Relaxed structures: Pmc21 AlGaN2(110) [wurtzite (10-10)] on Pc Ag2ZnSiS4(010)

3 cells of AlGaN2(110) on 2 of Ag2ZnSiS4(010), with [1-10] along [100]; the film is strained by +3.1% and +1.8% in the plane and −1.3% along its normal. The learned potential PET-MAD placed the film on the substrate, for up to three pairs of terminations. DFT then relaxed up to 6 Å on each side of the interface, with the rest of the substrate held and the rest of the film rigid, and the same atoms of each slab alone.

The interface (24 Ag, 42 Al, 42 Ga, 84 N, 48 S, 12 Si and 12 Zn atoms), relaxed in r2SCAN+rVV10:
264
Lattice="6.4021 0 0 -0.1298 15.7153 0 0 0 50.4" pbc="T T F"
S 3.693 6.219 6.873
S 3.628 14.077 6.873
S 4.041 1.838 7.197
S 3.976 9.695 7.197
S 1.083 0.064 7.8
Ag 5.93 5.83 7.752
S 1.018 7.921 7.8
Ag 5.865 13.687 7.752
Zn 6.156 1.883 7.937
Zn 6.091 9.741 7.937
Si 3.239 0.031 8.012
Si 3.174 7.889 8.012
Ag 3.35 4.118 8.226
Ag 3.285 11.976 8.226
S 0.747 3.829 8.57
S 0.682 11.687 8.57
S 3.788 7.838 10.099
S 3.723 15.696 10.099
Ag -0.065 7.834 10.153
Ag -0.13 15.692 10.153
Si 0.008 3.986 10.576
S 4.279 4.074 10.645
Si -0.057 11.844 10.576
S 4.214 11.932 10.645
Ag 3.086 1.981 11.41
S 0.851 5.757 11.4
Zn 3.191 5.993 11.351
Ag 3.022 9.839 11.41
S 0.786 13.615 11.4
Zn 3.127 13.851 11.351
S 0.596 2.172 11.545
S 0.531 10.03 11.545
S 3.778 6.128 13.622
S 3.713 13.986 13.622
S 4.054 1.79 13.779
Zn 6.378 2.027 13.795
Ag 6.261 5.905 13.756
S 3.99 9.647 13.779
Zn 6.313 9.884 13.795
Ag 6.196 13.762 13.756
S 1.091 0.139 14.547
S 1.026 7.997 14.547
Si 3.217 0.037 14.646
Si 3.152 7.895 14.646
Ag 3.169 3.929 14.85
Ag 3.104 11.786 14.85
S 0.648 3.872 15.022
S 0.583 11.729 15.022
S 3.817 7.801 16.673
S 3.752 15.658 16.673
Ag 0 0 16.845
Ag -0.065 7.858 16.845
Si -0.017 3.966 17.049
Si -0.082 11.823 17.049
S 4.26 4.068 17.148
S 4.195 11.926 17.148
Ag 3.092 1.976 17.939
S 0.821 5.719 17.916
Zn 3.145 5.956 17.9
Ag 3.027 9.834 17.939
S 0.756 13.576 17.916
Zn 3.08 13.813 17.9
S 0.61 2.199 18.073
S 0.545 10.057 18.073
S 3.774 6.143 20.151
S 3.729 14.001 20.175
S 4.083 1.838 20.35
Zn -0.001 2.115 20.337
Ag 6.29 6.034 20.28
S 3.969 9.668 20.298
Zn 6.308 9.713 20.313
Ag 6.181 13.728 20.292
S 1.189 0.169 20.639
Si 3.229 0.059 21.195
Si 3.131 7.934 21.152
S 1.017 7.987 21.402
S 0.571 11.639 21.37
Ag 3.089 11.835 21.419
Ag 3.196 3.961 21.457
S 0.667 3.923 21.596
Ag 6.042 15.573 22.669
S 3.946 7.763 23.145
S 3.66 15.645 23.278
Si 0.037 12.004 23.394
Si 0.029 3.709 23.636
Zn 2.965 5.827 23.652
S 4.283 11.822 23.677
S 4.317 4.009 23.778
S 0.912 13.82 23.877
S 0.55 1.729 24.238
Ag 6.098 8.255 24.419
Ag 3.085 2.004 24.548
S 0.843 5.549 24.473
Zn 3.134 13.686 24.62
S 0.837 10.513 24.656
Ag 3.406 9.685 24.814
N 3.335 13.465 26.603
Al 0.223 1.233 26.674
N 0.133 8.08 26.732
N 3.403 8.261 26.671
Al 0.199 11.519 26.729
N 3.418 2.936 26.786
Al 0.236 6.254 26.757
Ga 3.375 11.552 26.817
N 0.067 13.302 26.819
Ga 3.427 1.087 26.935
N 0.155 3.022 26.867
Ga 3.407 6.409 26.915
N 5.101 0.31 27.401
Al 4.959 14.079 27.441
N 1.746 0.372 27.488
Ga 1.786 3.628 27.521
Al 4.994 3.629 27.515
N 5.019 5.564 27.455
Ga 1.733 8.849 27.488
Al 5.007 8.842 27.484
N 5.007 10.761 27.464
Ga 1.642 14.077 27.453
N 1.809 5.632 27.584
N 1.76 10.835 27.588
Al 1.8 1.035 29.335
Ga 5.051 1.049 29.324
N 5.003 8.266 29.325
Ga 4.968 11.53 29.326
N 4.927 13.516 29.31
N 1.776 2.948 29.4
N 5.02 3.036 29.359
Al 1.788 6.277 29.382
Ga 5.008 6.283 29.357
N 1.736 8.191 29.366
Al 1.749 11.521 29.362
N 1.702 13.437 29.357
N 0.254 0.33 30.171
N 3.399 0.414 30.192
Al 0.207 3.632 30.199
Ga 3.39 3.633 30.221
N 0.222 5.571 30.177
N 3.371 5.648 30.224
Al 0.175 8.887 30.202
Ga 3.361 8.893 30.207
N 0.181 10.816 30.177
N 3.334 10.887 30.221
Al 0.12 14.11 30.181
Ga 3.308 14.126 30.203
Ga 0.239 1.034 32.004
Al 3.429 1.028 32.015
N 0.248 3.036 31.999
N 3.374 2.956 32.041
Ga 0.196 6.273 32.004
Al 3.386 6.266 32.015
N 3.331 8.194 32.041
N 0.205 8.275 31.999
Ga 0.153 11.511 32.004
Al 3.343 11.505 32.015
N 3.288 13.433 32.041
N 0.162 13.513 31.999
N 1.864 0.348 32.863
N 5.008 0.406 32.907
Ga 5.006 3.646 32.899
Al 1.815 3.655 32.892
N 1.82 5.587 32.863
N 4.965 5.644 32.907
Al 1.771 8.894 32.892
Ga 4.963 8.884 32.899
N 1.777 10.825 32.863
N 4.922 10.883 32.907
Al 1.728 14.132 32.892
Ga 4.92 14.123 32.899
Ga 1.843 1.034 34.69
Al 5.032 1.028 34.7
N 1.851 3.036 34.684
N 4.978 2.956 34.727
Ga 1.799 6.273 34.69
Al 4.989 6.266 34.7
N 4.934 8.194 34.727
N 1.808 8.275 34.684
Ga 1.756 11.511 34.69
Al 4.946 11.505 34.7
N 4.891 13.433 34.727
N 1.765 13.513 34.684
N 3.467 0.348 35.549
N 3.424 5.587 35.549
N 3.38 10.825 35.549
N 0.209 0.406 35.593
Ga 0.207 3.646 35.585
Al 3.418 3.655 35.578
N 0.166 5.644 35.593
Ga 0.164 8.884 35.585
Al 3.374 8.894 35.578
N 0.123 10.883 35.593
Ga 0.121 14.123 35.585
Al 3.331 14.132 35.578
Al 0.234 1.028 37.386
Ga 3.446 1.034 37.376
N 0.179 2.956 37.413
N 3.455 3.036 37.37
Al 0.19 6.266 37.386
Ga 3.402 6.273 37.376
N 0.136 8.194 37.413
N 3.412 8.275 37.37
Al 0.147 11.505 37.386
Ga 3.359 11.511 37.376
N 0.092 13.433 37.413
N 3.368 13.513 37.37
N 5.07 0.348 38.234
N 5.027 5.587 38.234
N 4.983 10.825 38.234
N 1.813 0.406 38.278
Ga 1.811 3.646 38.27
Al 5.021 3.655 38.264
N 1.769 5.644 38.278
Ga 1.767 8.884 38.27
Al 4.978 8.894 38.264
N 1.726 10.883 38.278
Ga 1.724 14.123 38.27
Al 4.934 14.132 38.264
Al 1.832 1.015 40.077
Ga 5.052 1.013 40.078
N 1.788 2.952 40.103
N 5.052 3.025 40.065
Al 1.788 6.253 40.077
Ga 5.009 6.251 40.078
N 1.745 8.191 40.103
N 5.009 8.263 40.065
Al 1.745 11.492 40.077
Ga 4.965 11.489 40.078
N 1.702 13.429 40.103
N 4.965 13.502 40.065
N 0.279 0.335 40.909
N 3.41 0.418 40.949
Al 0.223 3.662 40.905
Ga 3.411 3.675 40.902
N 0.236 5.573 40.909
N 3.367 5.657 40.949
Al 0.18 8.901 40.905
Ga 3.368 8.913 40.902
N 0.192 10.812 40.909
N 3.324 10.895 40.949
Al 0.137 14.139 40.905
Ga 3.324 14.152 40.902
Ga 0.262 0.994 42.836
Al 3.427 1.004 42.823
N 3.392 2.935 42.822
N 0.251 2.996 42.756
Ga 0.218 6.233 42.836
Al 3.384 6.243 42.823
N 0.208 8.234 42.756
N 3.349 8.174 42.822
Ga 0.175 11.471 42.836
Al 3.34 11.481 42.823
N 3.306 13.412 42.822
N 0.165 13.473 42.756
Al 1.826 3.788 43.346
Ga 5.015 3.803 43.348
Al 1.783 9.027 43.346
Ga 4.971 9.041 43.348
Al 1.74 14.265 43.346
Ga 4.928 14.28 43.348
N 1.882 0.312 43.54
N 5.013 0.373 43.535
N 1.839 5.55 43.54
N 4.97 5.612 43.535
N 1.796 10.789 43.54
N 4.927 10.85 43.535

The strained slab of Pmc21 AlGaN2(110) [wurtzite (10-10)] alone (42 Al, 42 Ga and 84 N atoms), relaxed in r2SCAN+rVV10:
168
Lattice="6.4021 0 0 -0.1298 15.7153 0 0 0 30.24" pbc="T T F"
N 0.168 2.924 6.717
N 3.44 2.991 6.723
N 0.125 8.162 6.717
N 3.396 8.229 6.723
N 0.081 13.401 6.717
N 3.353 13.468 6.723
Al 0.218 1.164 6.906
Ga 3.434 1.181 6.898
Al 0.175 6.402 6.906
Ga 3.39 6.42 6.898
Al 0.132 11.64 6.906
Ga 3.347 11.658 6.898
N 5.058 0.313 7.439
Ga 1.787 3.612 7.418
Al 5.021 3.618 7.433
N 5.014 5.552 7.439
Ga 1.743 8.85 7.418
Al 4.978 8.856 7.433
N 4.971 10.79 7.439
Ga 1.7 14.089 7.418
Al 4.935 14.095 7.433
N 1.798 0.377 7.501
N 1.755 5.615 7.501
N 1.712 10.854 7.501
Al 1.825 1.045 9.346
Ga 5.035 1.058 9.348
N 1.773 2.957 9.348
N 5.044 3.039 9.313
Al 1.782 6.283 9.346
Ga 4.991 6.297 9.348
N 1.73 8.195 9.349
N 5.001 8.277 9.314
Al 1.738 11.522 9.346
Ga 4.948 11.535 9.348
N 1.686 13.434 9.348
N 4.957 13.516 9.313
N 0.262 0.339 10.152
N 3.402 0.408 10.195
Al 0.216 3.64 10.177
Ga 3.397 3.636 10.178
N 0.219 5.577 10.152
N 3.359 5.647 10.195
Al 0.173 8.879 10.177
Ga 3.353 8.874 10.178
N 0.175 10.816 10.152
N 3.315 10.885 10.195
Al 0.13 14.117 10.177
Ga 3.31 14.113 10.178
Ga 0.238 1.038 11.986
Al 3.428 1.032 11.996
N 0.247 3.04 11.98
N 3.373 2.96 12.022
Ga 0.195 6.277 11.986
Al 3.384 6.27 11.996
N 3.33 8.198 12.022
N 0.204 8.279 11.98
Ga 0.151 11.515 11.986
Al 3.341 11.509 11.996
N 3.287 13.437 12.022
N 0.16 13.517 11.98
N 1.862 0.352 12.844
N 1.819 5.591 12.844
N 1.776 10.829 12.844
N 5.007 0.41 12.888
Ga 5.005 3.65 12.88
Al 1.813 3.659 12.874
N 4.964 5.648 12.888
Al 1.77 8.898 12.874
Ga 4.962 8.888 12.88
N 4.92 10.887 12.888
Al 1.727 14.136 12.874
Ga 4.918 14.127 12.88
Ga 1.841 1.038 14.671
Al 5.031 1.032 14.681
N 1.85 3.04 14.666
N 4.976 2.96 14.708
Ga 1.798 6.277 14.671
Al 4.988 6.27 14.681
N 4.933 8.198 14.708
N 1.807 8.279 14.666
Ga 1.754 11.515 14.671
Al 4.944 11.509 14.681
N 4.89 13.437 14.708
N 1.764 13.517 14.666
N 3.465 0.352 15.53
N 3.422 5.591 15.53
N 3.379 10.829 15.53
N 0.208 0.41 15.574
Ga 0.206 3.65 15.566
Al 3.416 3.659 15.559
N 0.165 5.648 15.574
Ga 0.163 8.888 15.566
Al 3.373 8.898 15.559
N 0.121 10.887 15.574
Ga 0.119 14.127 15.566
Al 3.33 14.136 15.559
Al 0.232 1.032 17.367
Ga 3.444 1.038 17.357
N 0.177 2.96 17.394
N 3.453 3.04 17.351
Al 0.189 6.27 17.367
Ga 3.401 6.277 17.357
N 0.134 8.198 17.394
N 3.41 8.279 17.351
Al 0.145 11.509 17.367
Ga 3.358 11.515 17.357
N 0.091 13.437 17.394
N 3.367 13.517 17.351
N 5.068 0.352 18.216
Al 5.019 3.659 18.245
N 5.025 5.591 18.216
Al 4.976 8.898 18.245
N 4.982 10.829 18.216
Al 4.933 14.136 18.245
N 1.811 0.41 18.259
Ga 1.809 3.65 18.251
N 1.768 5.648 18.259
Ga 1.766 8.888 18.251
N 1.725 10.887 18.259
Ga 1.723 14.127 18.251
N 5.05 3.029 20.046
N 5.007 8.267 20.046
N 4.964 13.506 20.046
Al 1.83 1.018 20.058
Ga 5.051 1.016 20.059
N 1.787 2.956 20.084
Al 1.787 6.257 20.058
Ga 5.007 6.255 20.059
N 1.744 8.194 20.084
Al 1.744 11.495 20.058
Ga 4.964 11.493 20.059
N 1.7 13.433 20.084
N 0.277 0.339 20.891
N 3.409 0.422 20.931
Al 0.222 3.666 20.886
Ga 3.409 3.679 20.883
N 0.234 5.577 20.891
N 3.366 5.661 20.931
Al 0.178 8.905 20.886
Ga 3.366 8.917 20.883
N 0.191 10.816 20.891
N 3.322 10.899 20.931
Al 0.135 14.143 20.886
Ga 3.323 14.155 20.883
N 0.25 3 22.737
N 0.207 8.238 22.737
N 0.163 13.476 22.737
Ga 0.26 0.998 22.817
Al 3.425 1.008 22.804
N 3.391 2.939 22.803
Ga 0.217 6.237 22.817
Al 3.382 6.247 22.804
N 3.347 8.177 22.803
Ga 0.174 11.475 22.817
Al 3.339 11.485 22.804
N 3.304 13.416 22.803
Al 1.825 3.792 23.327
Ga 5.013 3.807 23.329
Al 1.781 9.03 23.327
Ga 4.97 9.045 23.329
Al 1.738 14.269 23.327
Ga 4.926 14.283 23.329
N 1.881 0.316 23.521
N 5.012 0.377 23.516
N 1.837 5.554 23.521
N 4.969 5.615 23.516
N 1.794 10.792 23.521
N 4.926 10.854 23.516
